Relaxed structures from a DFT study of randomly placed interstitial C atoms in CoSi (P213); 6.2 per 100 lattice sites

They can include metastable forms, forms that only their symmetry keeps from distorting, and reference structures, such as a clean host or a free molecule. Many lattices were held, and may come from another functional. Learned potentials proposed many of the starting structures, and made any amorphous part.

A periodic cell (12 C, 96 Co and 96 Si atoms), relaxed in PBEsol with the lattice free:
204
Lattice="4.5158 -8.8766 4.5471 13.3571 4.3509 0.015 0.0059 4.3795 13.5122" pbc="T T T"
Si 10.544 2.868 0.816
Co 5.292 0.593 0.968
Co 0.655 0.339 1.178
Co 3.811 -1.531 1.581
Si 11.847 0.6 1.559
Si 7.508 0.652 1.695
Co 12.748 2.652 1.736
Co 8.385 2.945 1.701
Si 2.988 0.607 1.768
Co 8.169 -1.629 2.014
Si 5.115 -2.807 2.945
Co 10.484 -0.686 2.902
Co 14.955 -0.748 2.854
Si 9.537 -3.088 2.995
Si 14.102 1.356 3.018
Co 1.673 -0.811 3.091
Co 6.059 -0.68 3.053
Si 9.637 1.409 3.054
Si 5.243 1.477 3.148
Co 10.584 3.529 3.122
Si 3.828 -4.999 3.617
Si 12.652 -0.805 3.708
Si 8.294 -5.482 3.788
Co 11.654 -2.932 3.768
Co 2.958 -2.928 3.852
Si 3.82 -0.749 3.892
Co 7.396 1.53 3.948
Si 12.781 3.521 3.901
Si 8.211 3.695 3.943
Co 7.222 -2.907 3.991
Si 8.193 -0.706 4.002
Co 11.837 1.416 3.955
Co 2.908 1.513 3.971
C 6.671 -4.684 4.281
C 4.827 -7.234 4.507
C 8.513 -7.168 4.658
C 15.538 -3.896 4.807
Co 13.687 -3.801 4.893
Si 14.968 -1.799 5.063
Co 9.583 -3.898 5.235
Co 5.201 -3.808 5.21
Si 1.673 -1.704 5.245
Si 10.384 -1.613 5.184
Co 14.144 0.369 5.188
Co 0.763 0.541 5.233
Co 9.574 0.572 5.237
Si 6.015 -1.546 5.32
Co 5.136 0.59 5.251
Si 10.487 2.802 5.336
Si 6.002 2.863 5.276
Si 10.637 -5.978 5.436
Si 6.189 -5.979 5.561
Co 3.988 -6.162 5.901
Co 12.625 -1.65 5.879
Si 3.074 -3.852 6.04
Si 11.757 -3.728 6.126
Si 11.838 0.535 6.054
Si 3.002 0.623 6.111
Si 7.394 0.644 6.108
Co 12.876 2.586 6.103
Co 3.83 2.816 6.128
Co 8.23 2.824 6.127
Si 7.511 -3.803 6.221
Co 3.876 -1.676 6.168
Co 8.297 -1.646 6.183
Si 11.747 5.112 6.216
Co 8.489 -6.119 6.358
Si 16.463 -4.004 6.431
C 13.867 -4.352 6.651
C 13.356 4.241 6.815
C 13.572 -0.383 6.858
Co 15.275 -1.04 7.279
Si 9.754 1.365 7.335
Co 1.662 -0.787 7.397
Co 6.025 3.754 7.408
Si 5.215 -2.991 7.528
Co 10.487 -0.755 7.457
Co 6.076 -0.706 7.459
Si 5.149 1.46 7.463
Co 10.418 3.674 7.538
Co 6.133 -5.148 7.583
Co 10.599 -5.102 7.579
Si 9.65 -2.981 7.551
Si 14.122 1.311 7.603
Si 0.699 1.571 7.575
Si 5.244 -7.396 7.691
Si 14.121 -2.956 7.819
Si 3.746 3.706 8.237
Si 8.137 3.871 8.22
Si 3.798 -0.789 8.313
Si 8.246 -0.805 8.339
Co 2.867 1.52 8.338
Co 7.364 1.458 8.331
Si 3.901 -5.246 8.369
Co 2.912 -2.985 8.354
Co 7.384 -2.943 8.428
Co 11.855 -2.898 8.415
Si 12.6 -0.735 8.425
Co 11.854 1.513 8.403
Si 12.585 3.687 8.444
Si 8.305 -5.189 8.466
Co 11.744 5.981 8.453
Co 16.353 -3.054 8.573
C 9.05 2.26 8.83
Co 5.082 0.582 9.6
Si 5.979 2.804 9.591
Co 5.168 -3.854 9.704
Co 9.633 -3.83 9.742
Si 5.995 -1.598 9.686
Si 10.465 -1.607 9.717
Co 9.584 0.617 9.69
Si 14.95 2.785 9.742
Si 1.529 2.876 9.683
Co 14.026 4.969 9.707
Co 9.604 5.086 9.743
Si 6.074 -6.021 9.831
Si 15.007 -1.593 9.81
Co 14.105 0.539 9.766
Si 10.602 2.941 9.823
Co 14.104 -3.922 9.878
Si 7.34 0.571 10.472
Si 11.935 0.641 10.533
Si 2.923 0.658 10.51
Co 3.824 2.844 10.496
Co 8.257 2.821 10.457
Si 7.403 5.109 10.459
Si 7.446 -3.788 10.593
Si 11.868 -3.765 10.6
Co 12.819 -1.655 10.613
Co 3.825 -1.62 10.563
Co 8.315 -1.616 10.603
Si 16.352 0.572 10.577
Co 12.784 2.811 10.64
Si 11.873 5.124 10.631
Co 12.701 7.262 10.612
Co 17.241 -1.665 10.701
C 4.418 4.515 11.335
Co 6.138 3.702 11.714
Co 5.974 -0.71 11.791
Co 10.632 -0.665 11.83
Si 5.061 1.439 11.834
Co 1.518 3.662 11.805
Co 6.096 -5.118 11.937
Si 5.186 -2.964 11.905
Si 9.637 1.486 11.9
Co 10.552 3.725 11.944
Co 14.959 3.696 11.896
Si 9.664 -2.92 11.968
Co 15.005 -0.724 11.974
Si 14.133 1.435 11.971
Si 14.071 5.841 11.973
Si 9.706 5.993 12.025
Si 14.122 -2.958 12.08
Si 8.352 3.906 12.522
Co 7.157 1.427 12.58
Si 3.746 -0.708 12.708
Si 8.194 -0.687 12.71
Co 11.893 1.472 12.733
Co 7.389 -2.894 12.81
Si 12.787 -0.791 12.794
Si 17.155 -0.786 12.841
Co 16.272 1.462 12.833
Co 2.897 1.572 12.789
Si 12.712 3.664 12.816
Co 11.818 -2.866 12.883
Si 3.59 3.76 12.914
Co 11.847 5.938 12.883
Si 12.836 8.052 12.903
Co 7.419 5.926 12.988
C 10.752 0.177 13.586
C 8.093 2.566 13.709
Si 5.948 -1.487 13.956
Co 9.649 -3.869 14.104
Co 5.172 -3.834 14.064
Co 5.06 0.706 14.051
Co 9.124 1.031 14.07
Co 14.065 0.541 14.168
Si 14.914 2.804 14.166
Si 6.013 2.873 14.196
Si 10.433 2.915 14.234
Co 14.045 4.94 14.181
Co 9.635 5.102 14.238
Si 10.484 -1.565 14.319
Si 14.981 -1.561 14.321
Si 1.575 2.742 14.312
Co 3.827 -1.546 14.919
Co 8.279 -1.354 14.924
Si 7.393 -3.653 14.955
Si 16.33 0.601 14.978
Si 2.945 0.661 14.991
Si 7.191 0.763 14.973
Co 12.669 2.724 15.022
Si 11.889 0.541 15.075
Co 12.809 -1.664 15.168
Si 5.217 -2.936 16.119
Co 5.898 -0.559 16.061
C 7.017 -2.187 16.158
Si 14.069 1.48 16.328
Co 10.475 -0.852 16.537
Co 15.144 -0.585 16.673
Si 9.836 -3.007 16.79
Co 16.457 1.617 17.093
Si 12.615 -0.834 17.241
Co 6.741 -3.279 17.751
